Relaxed structures from a DFT study of these cases:
- the reaction O-H* + HfCl4 → O-HfCl3* + HCl at a full inhibitor layer of bis(dimethylamino)dimethylsilane (bound by SiMe2(NMe2)2 + H* → SiC4H12N* + C2H7N; 2.3 per nm²), less one molecule per cell, on hydroxylated monoclinic ZrO2(-111), with 4.5 bridging OH per nm²
- HfCl4 adsorbed on a full inhibitor layer of bis(dimethylamino)dimethylsilane (bound by SiMe2(NMe2)2 + H* → SiC4H12N* + C2H7N; 2.3 per nm²), less one molecule per cell, on hydroxylated monoclinic ZrO2(-111), with 4.5 bridging OH per nm²
- the reaction O-[C4H12NSi]* + HfCl4 → O-HfCl3* + [C4H12NSi]Cl* at a full inhibitor layer of bis(dimethylamino)dimethylsilane (bound by SiMe2(NMe2)2 + H* → SiC4H12N* + C2H7N; 2.3 per nm²), less one molecule per cell, on hydroxylated monoclinic ZrO2(-111), with 4.5 bridging OH per nm²
- HfCl4 adsorbed on a full inhibitor layer of bis(dimethylamino)dimethylsilane (bound by SiMe2(NMe2)2 + H* → SiC4H12N* + C2H7N; 2.3 per nm²) on hydroxylated monoclinic ZrO2(-111), with 4.5 bridging OH per nm²
- the reaction O-H* + HfCl4 → O-HfCl3* + HCl at a full inhibitor layer of bis(dimethylamino)dimethylsilane (bound by SiMe2(NMe2)2 + H* → SiC4H12N* + C2H7N; 2.3 per nm²) on hydroxylated monoclinic ZrO2(-111), with 4.5 bridging OH per nm²

They can include metastable forms and reference structures, such as a clean host or a free molecule. Learned potentials proposed many of the starting structures, and made any amorphous part.

A slab (C8Cl4H34HfN2O78Si2Zr36), relaxed in r2SCAN+rVV10 with the first 45 atoms held:
165
Lattice="11.9703 0 0 -4.9808 11.1149 0 0 0 27.5" pbc="T T F"
H 0.136 2.003 6.001
H 6.455 5.707 6.001
H 0.808 9.414 6
H 7.439 2.711 6.131
H 1.79 6.416 6.131
H -3.862 10.115 6.135
O -0.314 2.757 6.399
O 6.005 6.461 6.4
O 0.357 10.167 6.4
O 7.946 3.331 6.665
O 2.297 7.037 6.664
O -3.355 10.739 6.665
O 10.665 0.424 7.316
O 5.014 4.129 7.315
O -0.636 7.834 7.316
O 4.149 0.677 7.63
O 8.146 0.699 7.563
Zr 9.684 2.355 7.648
O -1.501 4.382 7.631
O 2.496 4.404 7.561
Zr 4.033 6.059 7.648
O -3.155 8.109 7.562
O 4.819 8.087 7.63
Zr -1.617 9.764 7.647
Zr 3.741 2.632 8.046
Zr -1.91 6.337 8.046
Zr 4.411 10.042 8.046
Zr 6.226 0.108 8.101
Zr 0.575 3.813 8.1
Zr 6.894 7.518 8.101
O 1.751 2.014 8.175
O 8.07 5.719 8.178
O 2.42 9.424 8.178
Zr 0.501 0.4 8.405
Zr 6.821 4.106 8.405
Zr 1.17 7.811 8.405
O 5.89 2.14 8.743
O 0.24 5.845 8.743
O 6.559 9.55 8.743
O -0.659 2.231 9.026
O 5.661 5.936 9.027
O 0.01 9.641 9.027
O 8.57 3.07 9.241
O 2.919 6.775 9.241
O -2.731 10.48 9.241
O 3.789 2.985 9.981
O -1.866 6.701 9.994
O 4.458 10.396 9.99
O 6.667 0.167 10.308
O 1.021 3.874 10.313
O 7.351 7.594 10.32
O 0.249 0.303 10.543
O 6.576 4.03 10.541
O 0.913 7.732 10.533
Zr 5.558 2.03 10.844
Zr -0.107 5.738 10.862
Zr 6.228 9.434 10.852
O 4.256 0.464 11.129
O -1.396 4.166 11.095
O 4.92 7.882 11.084
Zr -0.267 2.317 11.163
Zr 6.053 6.04 11.164
Zr 0.397 9.728 11.158
Zr 8.621 3.533 11.272
Zr 2.962 7.253 11.267
Zr -2.684 10.932 11.272
O 9.736 1.724 11.38
O 4.086 5.453 11.387
O -1.575 9.139 11.373
Zr 8.428 0.157 11.57
Zr 2.777 3.88 11.554
Zr -2.856 7.561 11.603
O 1.816 1.824 11.903
O 8.135 5.566 11.912
O 2.445 9.27 11.908
O 1.649 5.707 12.05
O 7.298 1.974 12.056
O -4.013 9.385 12.119
O 4.599 3.029 12.394
O -1.064 6.7 12.447
O 5.247 10.383 12.436
O -0.235 2.683 13.177
O 6.112 6.455 13.184
O 0.359 10.033 13.219
O 8.906 3.584 13.477
O 3.254 7.333 13.493
O -2.37 10.938 13.541
O 2.439 3.759 13.619
O 8.085 0.018 13.664
O -3.115 7.492 13.738
Zr 1.492 1.75 14.036
Zr 7.817 5.433 14.039
Zr 2.155 9.15 14.057
Zr 4.574 3.332 14.341
Zr 2.047 5.696 14.335
O 5.708 1.462 14.431
Zr 7.719 1.99 14.355
O 0.037 5.129 14.436
Zr -3.636 9.42 14.384
Zr 5.217 10.69 14.389
O 0.272 0.143 14.528
O 6.611 3.85 14.523
Zr -1.061 6.916 14.463
O 0.939 7.542 14.509
O 6.379 8.873 14.58
Zr -0.576 11.077 14.719
O 9.826 1.584 14.791
Zr -1.295 3.544 14.768
O 4.178 5.327 14.762
Zr 5.009 7.271 14.769
O 3.321 1.824 14.972
O -2.371 5.391 15.074
O 3.961 9.153 15.111
O -1.522 9.005 15.311
O 0.516 2.735 15.695
O 6.793 6.382 15.716
O 1.117 10.154 15.714
H 1.045 3.441 16.112
H 7.347 6.994 16.219
O 2.076 5.175 16.318
H 1.621 10.779 16.261
O 7.714 1.57 16.356
O -3.663 9.003 16.505
H 11.101 0.568 16.798
H 5.455 4.28 16.755
H 2.093 7.835 16.941
H 4.164 3.056 17.049
H 7.876 4.206 17.015
H 4.783 10.484 16.98
Cl -0.642 6.751 17.142
H 7.544 9.109 17.081
Cl 3.209 0.272 17.228
N 9.76 3.238 17.227
N 4.03 6.961 17.182
C 10.216 0.289 17.378
Si 8.915 1.653 17.446
C 4.595 4.013 17.376
Si 3.26 5.33 17.422
H 9.215 5.282 17.442
Hf -1.701 8.938 17.414
H 3.37 8.974 17.37
C 2.994 7.968 17.541
C 8.787 4.298 17.61
H 5.626 8.146 17.917
H -0.361 2.513 17.985
H -0.514 4.273 17.982
H 5.926 6.399 17.97
C 5.168 7.167 18.105
C -1.05 3.338 18.151
H 10.553 0.029 18.385
H 4.979 3.813 18.38
H 2.71 7.879 18.594
H 8.522 4.213 18.67
Cl 0.145 9.421 18.888
C 8.133 1.561 19.133
C 2.47 5.26 19.107
H 7.28 2.234 19.224
H -1.383 3.332 19.196
H 1.582 5.892 19.172
H 4.84 7.171 19.151
Cl -3.122 8.223 19.217
H 7.75 0.546 19.278
H 2.156 4.227 19.292
H 3.149 5.534 19.918
H 8.827 1.766 19.952

A slab (C8H34N2O78Si2Zr36), relaxed in r2SCAN+rVV10 with the first 45 atoms held:
160
Lattice="11.9703 0 0 -4.9808 11.1149 0 0 0 27.5" pbc="T T F"
H 0.136 2.003 6.001
H 6.455 5.707 6.001
H 0.808 9.414 6
H 7.439 2.711 6.131
H 1.79 6.416 6.131
H -3.862 10.115 6.135
O -0.314 2.757 6.399
O 6.005 6.461 6.4
O 0.357 10.167 6.4
O 7.946 3.331 6.665
O 2.297 7.037 6.664
O -3.355 10.739 6.665
O 10.665 0.424 7.316
O 5.014 4.129 7.315
O -0.636 7.834 7.316
O 4.149 0.677 7.63
O 8.146 0.699 7.563
Zr 9.684 2.355 7.648
O -1.501 4.382 7.631
O 2.496 4.404 7.561
Zr 4.033 6.059 7.648
O -3.155 8.109 7.562
O 4.819 8.087 7.63
Zr -1.617 9.764 7.647
Zr 3.741 2.632 8.046
Zr -1.91 6.337 8.046
Zr 4.411 10.042 8.046
Zr 6.226 0.108 8.101
Zr 0.575 3.813 8.1
Zr 6.894 7.518 8.101
O 1.751 2.014 8.175
O 8.07 5.719 8.178
O 2.42 9.424 8.178
Zr 0.501 0.4 8.405
Zr 6.821 4.106 8.405
Zr 1.17 7.811 8.405
O 5.89 2.14 8.743
O 0.24 5.845 8.743
O 6.559 9.55 8.743
O -0.659 2.231 9.026
O 5.661 5.936 9.027
O 0.01 9.641 9.027
O 8.57 3.07 9.241
O 2.919 6.775 9.241
O -2.731 10.48 9.241
O 3.787 2.989 9.993
O -1.859 6.694 9.991
O 4.455 10.404 9.988
O 6.673 0.175 10.308
O 1.025 3.88 10.316
O 7.34 7.584 10.308
O 0.247 0.317 10.538
O 6.568 4.022 10.541
O 0.921 7.72 10.535
Zr 5.553 2.03 10.854
Zr -0.096 5.731 10.855
Zr 6.223 9.438 10.852
O 4.26 0.464 11.112
O -1.395 4.176 11.107
O 4.921 7.877 11.103
Zr 0.407 9.722 11.128
Zr -0.268 2.322 11.169
Zr 6.052 6.028 11.164
Zr 8.617 3.543 11.273
Zr 2.97 7.236 11.273
Zr -2.689 10.943 11.272
O 9.732 1.741 11.391
O 4.081 5.436 11.391
O -1.563 9.144 11.376
Zr 8.43 0.164 11.577
Zr 2.778 3.857 11.588
Zr -2.873 7.578 11.573
O 1.805 1.843 11.907
O 8.127 5.564 11.902
O 2.47 9.256 11.903
O 7.3 1.988 12.071
O 1.647 5.683 12.086
O -4.009 9.393 12.063
O 4.58 2.993 12.439
O -1.048 6.726 12.435
O 5.25 10.422 12.422
O -0.23 2.692 13.192
O 6.084 6.397 13.186
O 0.424 10.061 13.164
O 8.903 3.629 13.508
O 3.244 7.319 13.51
O -2.4 10.992 13.48
O 8.089 0.021 13.676
O 2.453 3.709 13.695
O -3.168 7.464 13.668
Zr 1.501 1.729 14.064
Zr 7.813 5.465 14.056
Zr 2.185 9.146 14.06
O 5.704 1.442 14.447
Zr 7.708 2.009 14.361
Zr 4.56 3.261 14.405
Zr 2.048 5.696 14.368
Zr -1.083 7.006 14.394
O 6.342 8.854 14.433
Zr -3.627 9.398 14.406
Zr 5.229 10.691 14.383
O 0.042 5.167 14.486
O 0.272 0.142 14.567
O 6.591 3.855 14.554
O 0.943 7.566 14.585
Zr -0.593 10.956 14.636
O 9.814 1.604 14.807
Zr -1.291 3.581 14.755
O 4.16 5.294 14.814
Zr 5.028 7.266 14.764
O -1.526 9.056 15.031
O -2.338 5.486 15.111
O 3.968 9.16 15.128
O 3.303 1.684 15.155
O 0.495 2.736 15.72
O 6.809 6.456 15.71
O 1.12 10.168 15.731
H 1.026 3.445 16.124
H 7.329 7.209 16.093
H 1.643 10.893 16.114
O 7.703 1.621 16.387
O 2.036 5.258 16.39
O -3.863 8.79 16.367
H 11.121 0.67 16.841
H 5.426 4.288 16.81
H -3.023 8.747 16.835
H 7.846 4.304 16.972
H 2.131 7.915 16.991
H 4.818 10.588 17.018
H 4.104 3.097 17.083
N 9.734 3.348 17.21
N 4.041 6.998 17.222
C 10.233 0.4 17.418
Si 8.923 1.744 17.448
C 4.557 4.039 17.426
H 9.175 5.389 17.372
H 3.44 9.026 17.377
Si 3.252 5.387 17.455
C 8.754 4.404 17.567
C 3.042 8.035 17.579
H -0.547 4.459 17.853
H 5.717 8.132 17.866
H -0.361 2.707 17.969
H 5.93 6.385 17.971
C -1.065 3.525 18.098
C 5.212 7.191 18.108
H 10.563 0.142 18.428
H 4.926 3.826 18.433
H 8.486 4.337 18.628
H 2.783 7.971 18.643
H -1.373 3.58 19.15
C 8.165 1.702 19.158
H 7.3 2.361 19.243
C 2.488 5.327 19.163
H 1.613 5.974 19.25
H 4.905 7.234 19.161
H 7.815 0.683 19.349
H 2.155 4.302 19.354
H 8.873 1.952 19.952
H 3.19 5.588 19.959

A slab (C8H34N2O78Si2Zr36), relaxed in r2SCAN+rVV10 with the first 45 atoms held:
160
Lattice="11.9703 0 0 -4.9808 11.1149 0 0 0 27.5" pbc="T T F"
H 0.136 2.003 6.001
H 6.455 5.707 6.001
H 0.808 9.414 6
H 7.439 2.711 6.131
H 1.79 6.416 6.131
H -3.862 10.115 6.135
O -0.314 2.757 6.399
O 6.005 6.461 6.4
O 0.357 10.167 6.4
O 7.946 3.331 6.665
O 2.297 7.037 6.664
O -3.355 10.739 6.665
O 10.665 0.424 7.316
O 5.014 4.129 7.315
O -0.636 7.834 7.316
O 4.149 0.677 7.63
O 8.146 0.699 7.563
Zr 9.684 2.355 7.648
O -1.501 4.382 7.631
O 2.496 4.404 7.561
Zr 4.033 6.059 7.648
O -3.155 8.109 7.562
O 4.819 8.087 7.63
Zr -1.617 9.764 7.647
Zr 3.741 2.632 8.046
Zr -1.91 6.337 8.046
Zr 4.411 10.042 8.046
Zr 6.226 0.108 8.101
Zr 0.575 3.813 8.1
Zr 6.894 7.518 8.101
O 1.751 2.014 8.175
O 8.07 5.719 8.178
O 2.42 9.424 8.178
Zr 0.501 0.4 8.405
Zr 6.821 4.106 8.405
Zr 1.17 7.811 8.405
O 5.89 2.14 8.743
O 0.24 5.845 8.743
O 6.559 9.55 8.743
O -0.659 2.231 9.026
O 5.661 5.936 9.027
O 0.01 9.641 9.027
O 8.57 3.07 9.241
O 2.919 6.775 9.241
O -2.731 10.48 9.241
O 3.804 3.025 9.979
O -1.856 6.714 9.99
O 4.456 10.403 9.99
O 6.68 0.185 10.307
O 1.026 3.883 10.317
O 7.342 7.59 10.308
O 0.242 0.314 10.539
O 6.567 4.022 10.55
O 0.925 7.731 10.533
Zr 5.553 2.029 10.845
Zr -0.095 5.74 10.85
Zr 6.227 9.438 10.852
O 4.243 0.458 11.023
O -1.388 4.18 11.077
O 4.915 7.877 11.082
Zr 0.398 9.735 11.118
Zr -0.281 2.325 11.177
Zr 6.063 6.029 11.188
Zr 8.619 3.571 11.274
Zr 2.977 7.242 11.269
Zr -2.69 10.948 11.269
O 9.722 1.743 11.379
O 4.1 5.426 11.449
O -1.552 9.152 11.416
Zr 8.432 0.171 11.574
Zr 2.77 3.852 11.567
Zr -2.882 7.577 11.585
O 1.787 1.852 11.893
O 8.139 5.586 11.906
O 2.466 9.265 11.904
O 7.303 1.99 12.085
O 1.65 5.699 12.076
O -4.011 9.392 12.077
O 4.48 2.828 12.428
O -1.048 6.725 12.431
O 5.252 10.424 12.434
O 0.491 10.252 13.137
O -0.277 2.634 13.219
O 6.139 6.537 13.175
O 9.016 3.65 13.435
O 3.245 7.354 13.507
O -2.387 11 13.471
O 8.106 0.076 13.685
O 2.455 3.741 13.674
O -3.144 7.476 13.691
O 6.483 3.922 13.938
Zr 1.509 1.74 14.042
Zr 2.211 9.197 14.044
Zr 7.831 5.441 14.099
Zr 7.724 2.123 14.281
Zr 2.049 5.721 14.339
Zr 4.564 3.314 14.354
Zr -1.079 7.008 14.385
Zr -3.611 9.414 14.423
Zr 5.237 10.729 14.391
O 0.046 5.181 14.472
O 6.359 8.899 14.505
O 0.286 0.161 14.603
O 0.948 7.604 14.577
Zr -0.576 11.014 14.632
Zr 5.05 7.301 14.734
O 5.814 1.549 14.753
Zr -1.294 3.58 14.82
O 4.173 5.321 14.793
O 9.731 1.581 15.011
O -1.491 9.113 15.045
O 3.324 1.699 15.111
O 3.975 9.2 15.117
O -2.306 5.518 15.152
O 0.601 2.796 15.657
O 6.791 6.423 15.715
O 1.049 10.091 15.741
O 8.008 3.468 15.913
H 1.128 3.518 16.042
H 7.33 7.162 16.1
H 0.698 9.308 16.181
O 2.057 5.306 16.374
O -3.809 8.733 16.372
H 5.467 4.313 16.791
H -2.956 8.691 16.814
H 4.098 3.143 16.943
H 2.133 7.887 16.99
N 4.055 7.036 17.211
N 10.379 3.482 17.291
H 3.415 9.056 17.325
H 10.805 1.415 17.445
Si 8.58 3.358 17.418
C 4.568 4.048 17.357
Si 3.285 5.418 17.426
H 0.027 4.835 17.499
H -1.576 5.591 17.476
H 8.444 0.876 17.552
C 3.046 8.06 17.562
C -1.01 4.732 17.831
H 5.718 8.193 17.84
H 0.164 2.473 17.892
C -0.914 2.345 17.951
H 5.945 6.451 17.96
H 6.98 1.668 18.116
C 8.073 1.717 18.143
H 8.107 5.711 18.051
C 5.222 7.25 18.092
H 4.888 3.758 18.361
C 8.007 4.736 18.531
H 2.8 8.015 18.631
H 6.957 4.596 18.79
H -1.02 4.73 18.928
H 10.765 2.279 19.006
C 2.55 5.332 19.148
H 4.919 7.299 19.146
H 8.388 1.575 19.178
H 2.196 4.312 19.325
H 1.694 5.997 19.274
H 8.575 4.751 19.464
H 3.279 5.559 19.93

A slab (C8H34N2O78Si2Zr36), relaxed in r2SCAN+rVV10 with the first 45 atoms held:
160
Lattice="11.9703 0 0 -4.9808 11.1149 0 0 0 27.5" pbc="T T F"
H 0.136 2.003 6.001
H 6.455 5.707 6.001
H 0.808 9.414 6
H 7.439 2.711 6.131
H 1.79 6.416 6.131
H -3.862 10.115 6.135
O -0.314 2.757 6.399
O 6.005 6.461 6.4
O 0.357 10.167 6.4
O 7.946 3.331 6.665
O 2.297 7.037 6.664
O -3.355 10.739 6.665
O 10.665 0.424 7.316
O 5.014 4.129 7.315
O -0.636 7.834 7.316
O 4.149 0.677 7.63
O 8.146 0.699 7.563
Zr 9.684 2.355 7.648
O -1.501 4.382 7.631
O 2.496 4.404 7.561
Zr 4.033 6.059 7.648
O -3.155 8.109 7.562
O 4.819 8.087 7.63
Zr -1.617 9.764 7.647
Zr 3.741 2.632 8.046
Zr -1.91 6.337 8.046
Zr 4.411 10.042 8.046
Zr 6.226 0.108 8.101
Zr 0.575 3.813 8.1
Zr 6.894 7.518 8.101
O 1.751 2.014 8.175
O 8.07 5.719 8.178
O 2.42 9.424 8.178
Zr 0.501 0.4 8.405
Zr 6.821 4.106 8.405
Zr 1.17 7.811 8.405
O 5.89 2.14 8.743
O 0.24 5.845 8.743
O 6.559 9.55 8.743
O -0.659 2.231 9.026
O 5.661 5.936 9.027
O 0.01 9.641 9.027
O 8.57 3.07 9.241
O 2.919 6.775 9.241
O -2.731 10.48 9.241
O 3.798 3.014 9.982
O -1.867 6.697 9.989
O 4.465 10.406 9.997
O 6.685 0.171 10.318
O 1.021 3.892 10.301
O 7.349 7.601 10.323
O 0.242 0.309 10.544
O 6.568 4.022 10.541
O 0.916 7.728 10.54
Zr 5.561 2.029 10.85
Zr -0.095 5.731 10.841
Zr 6.227 9.44 10.855
O 4.259 0.468 11.054
O -1.404 4.167 11.081
O 4.917 7.876 11.061
Zr -0.27 2.329 11.159
Zr 6.048 6.038 11.16
Zr 0.392 9.735 11.171
Zr 8.618 3.527 11.274
Zr 2.964 7.251 11.278
Zr -2.678 10.964 11.251
O 9.74 1.716 11.413
O 4.095 5.45 11.415
O -1.577 9.143 11.376
Zr 8.425 0.145 11.591
Zr 2.779 3.877 11.562
Zr -2.874 7.574 11.589
O 1.806 1.877 11.857
O 8.114 5.549 11.898
O 2.457 9.261 11.917
O 7.298 1.978 12.079
O 1.645 5.695 12.071
O -4.001 9.407 12.122
O 4.577 2.98 12.422
O -1.074 6.686 12.418
O 5.234 10.318 12.464
O -0.212 2.746 13.169
O 6.116 6.511 13.188
O 0.406 10.093 13.204
O -2.319 11.068 13.39
O 8.915 3.609 13.502
O 3.255 7.328 13.503
O 8.092 0.025 13.693
O 2.47 3.748 13.659
O -3.213 7.443 13.688
Zr 1.535 1.772 14.004
Zr 7.84 5.451 14.033
Zr 2.151 9.162 14.065
O 0.267 0.187 14.322
Zr -3.523 9.497 14.326
Zr 7.683 1.99 14.372
Zr 4.573 3.279 14.381
Zr 2.067 5.706 14.37
Zr -1.073 6.953 14.37
Zr 5.264 10.703 14.406
O 5.683 1.438 14.521
O 6.595 3.856 14.498
O 0.069 5.129 14.512
O 0.956 7.544 14.576
Zr -1.279 3.561 14.748
O 9.829 1.588 14.818
O 4.185 5.331 14.821
Zr 5.044 7.277 14.767
O -1.487 8.915 14.801
Zr -0.698 10.963 14.778
O 6.522 8.915 14.868
O 3.298 1.792 15.135
O -2.345 5.448 15.116
O 4.003 9.144 15.084
O 0.508 2.672 15.711
O 6.779 6.323 15.746
O 1.089 10.144 15.764
O -2.63 10.564 16.037
H 1.041 3.378 16.118
H 7.294 6.997 16.201
H 1.603 10.871 16.154
H 1.911 0.223 16.407
O 7.733 1.644 16.407
O 2.066 5.256 16.392
H 11.145 0.68 16.817
H 5.455 4.326 16.817
H 7.906 4.311 17.014
H 2.129 7.911 16.967
H 4.855 10.58 17.014
H 4.156 3.122 17.118
N 9.784 3.338 17.236
N 4.046 7.021 17.233
H 3.422 9.044 17.343
C 10.27 0.394 17.408
C 4.597 4.073 17.447
H 9.251 5.379 17.414
Si 8.959 1.744 17.459
Si 3.272 5.4 17.462
C 8.818 4.398 17.605
C 3.033 8.052 17.561
H -0.479 4.431 17.857
H 5.692 8.18 17.888
H -0.31 2.677 17.977
H 5.922 6.426 18.018
C -1.005 3.503 18.11
C 5.199 7.232 18.131
H 10.618 0.141 18.414
H 4.977 3.883 18.455
H 2.761 8.006 18.623
H 8.556 4.328 18.668
C 8.22 1.682 19.176
H -1.3 3.564 19.165
C 2.5 5.345 19.168
H 1.615 5.98 19.242
H 4.882 7.286 19.181
H 7.342 2.324 19.266
H 7.892 0.657 19.376
H 2.18 4.318 19.369
H 8.929 1.952 19.963
H 3.192 5.625 19.966

A slab (C8Cl4H34HfN2O78Si2Zr36), relaxed in r2SCAN+rVV10 with the first 45 atoms held:
165
Lattice="11.9703 0 0 -4.9808 11.1149 0 0 0 27.5" pbc="T T F"
H 0.136 2.003 6.001
H 6.455 5.707 6.001
H 0.808 9.414 6
H 7.439 2.711 6.131
H 1.79 6.416 6.131
H -3.862 10.115 6.135
O -0.314 2.757 6.399
O 6.005 6.461 6.4
O 0.357 10.167 6.4
O 7.946 3.331 6.665
O 2.297 7.037 6.664
O -3.355 10.739 6.665
O 10.665 0.424 7.316
O 5.014 4.129 7.315
O -0.636 7.834 7.316
O 4.149 0.677 7.63
O 8.146 0.699 7.563
Zr 9.684 2.355 7.648
O -1.501 4.382 7.631
O 2.496 4.404 7.561
Zr 4.033 6.059 7.648
O -3.155 8.109 7.562
O 4.819 8.087 7.63
Zr -1.617 9.764 7.647
Zr 3.741 2.632 8.046
Zr -1.91 6.337 8.046
Zr 4.411 10.042 8.046
Zr 6.226 0.108 8.101
Zr 0.575 3.813 8.1
Zr 6.894 7.518 8.101
O 1.751 2.014 8.175
O 8.07 5.719 8.178
O 2.42 9.424 8.178
Zr 0.501 0.4 8.405
Zr 6.821 4.106 8.405
Zr 1.17 7.811 8.405
O 5.89 2.14 8.743
O 0.24 5.845 8.743
O 6.559 9.55 8.743
O -0.659 2.231 9.026
O 5.661 5.936 9.027
O 0.01 9.641 9.027
O 8.57 3.07 9.241
O 2.919 6.775 9.241
O -2.731 10.48 9.241
O 3.788 2.985 9.986
O -1.864 6.698 9.994
O 4.457 10.398 9.986
O 6.666 0.172 10.307
O 1.023 3.875 10.313
O 7.348 7.589 10.318
O 0.25 0.308 10.541
O 6.575 4.029 10.542
O 0.915 7.725 10.534
Zr 5.555 2.031 10.849
Zr -0.1 5.734 10.858
Zr 6.225 9.436 10.852
O 4.258 0.464 11.128
O -1.395 4.17 11.097
O 4.921 7.88 11.097
Zr -0.268 2.318 11.165
Zr 6.054 6.035 11.165
Zr 0.4 9.726 11.15
Zr 8.621 3.54 11.272
Zr 2.965 7.243 11.268
Zr -2.684 10.934 11.276
O 9.732 1.735 11.379
O 4.083 5.445 11.383
O -1.569 9.137 11.374
Zr 8.428 0.163 11.566
Zr 2.778 3.87 11.567
Zr -2.858 7.564 11.598
O 1.815 1.829 11.905
O 8.135 5.569 11.914
O 2.454 9.265 11.897
O 7.296 1.981 12.061
O 1.648 5.694 12.063
O -4.01 9.386 12.094
O 4.592 3.018 12.415
O -1.054 6.7 12.447
O 5.244 10.413 12.419
O -0.233 2.685 13.181
O 6.095 6.408 13.185
O 0.375 10.035 13.203
O 8.898 3.602 13.484
O 3.248 7.32 13.494
O -2.384 10.954 13.529
O 2.443 3.737 13.649
O 8.084 0.017 13.659
O -3.116 7.485 13.727
Zr 1.495 1.739 14.042
Zr 2.166 9.146 14.047
Zr 7.811 5.444 14.05
Zr 7.717 2 14.347
O 5.704 1.463 14.425
Zr 4.56 3.309 14.371
Zr 2.053 5.693 14.352
Zr -1.05 6.912 14.444
O 6.338 8.855 14.429
Zr -3.679 9.414 14.378
Zr 5.206 10.688 14.38
O 0.257 0.142 14.534
O 0.039 5.135 14.458
O 0.94 7.544 14.534
O 6.603 3.854 14.552
Zr -0.562 11.058 14.704
O 9.814 1.593 14.776
Zr -1.3 3.543 14.769
O 4.167 5.312 14.78
Zr 5.008 7.269 14.764
O 3.305 1.776 15.054
O -2.358 5.407 15.087
O 3.963 9.15 15.111
O -1.513 9.07 15.226
O 0.503 2.724 15.7
O 6.798 6.44 15.711
O 1.177 10.164 15.691
H 1.029 3.417 16.137
H 7.297 7.148 16.156
H 1.692 10.85 16.153
O 7.706 1.543 16.349
O 2.056 5.223 16.349
O -3.794 8.932 16.433
H 11.118 0.58 16.78
H 5.432 4.288 16.784
H 2.114 7.882 16.948
H 4.115 3.084 17.05
H 7.835 4.187 16.968
H 4.815 10.486 16.956
N 9.732 3.248 17.198
N 4.033 6.983 17.197
Hf -2.085 8.983 17.214
Cl -0.736 6.963 17.269
Cl 3.759 0.114 17.44
C 10.23 0.299 17.353
Si 8.922 1.644 17.427
C 4.564 4.027 17.396
H 9.155 5.281 17.396
Si 3.249 5.364 17.445
H 3.407 9.005 17.368
C 3.015 8.008 17.55
C 8.74 4.293 17.568
H -0.547 4.325 17.904
H 5.692 8.133 17.867
H -0.383 2.564 17.981
H 5.914 6.383 17.984
C -1.076 3.392 18.111
C 5.191 7.187 18.101
H 10.578 0.04 18.356
H 4.935 3.804 18.4
H 8.469 4.206 18.627
H 2.737 7.928 18.607
C 8.165 1.56 19.129
C 2.47 5.299 19.137
H 4.869 7.235 19.148
H 7.297 2.212 19.233
H -1.404 3.423 19.157
H 1.573 5.916 19.204
H 7.819 0.535 19.297
H 2.173 4.264 19.337
Cl -2.704 8.758 19.556
H 8.875 1.791 19.926
H 3.153 5.593 19.938
H -3.554 10.784 19.893
Cl 0.917 0.859 20.039
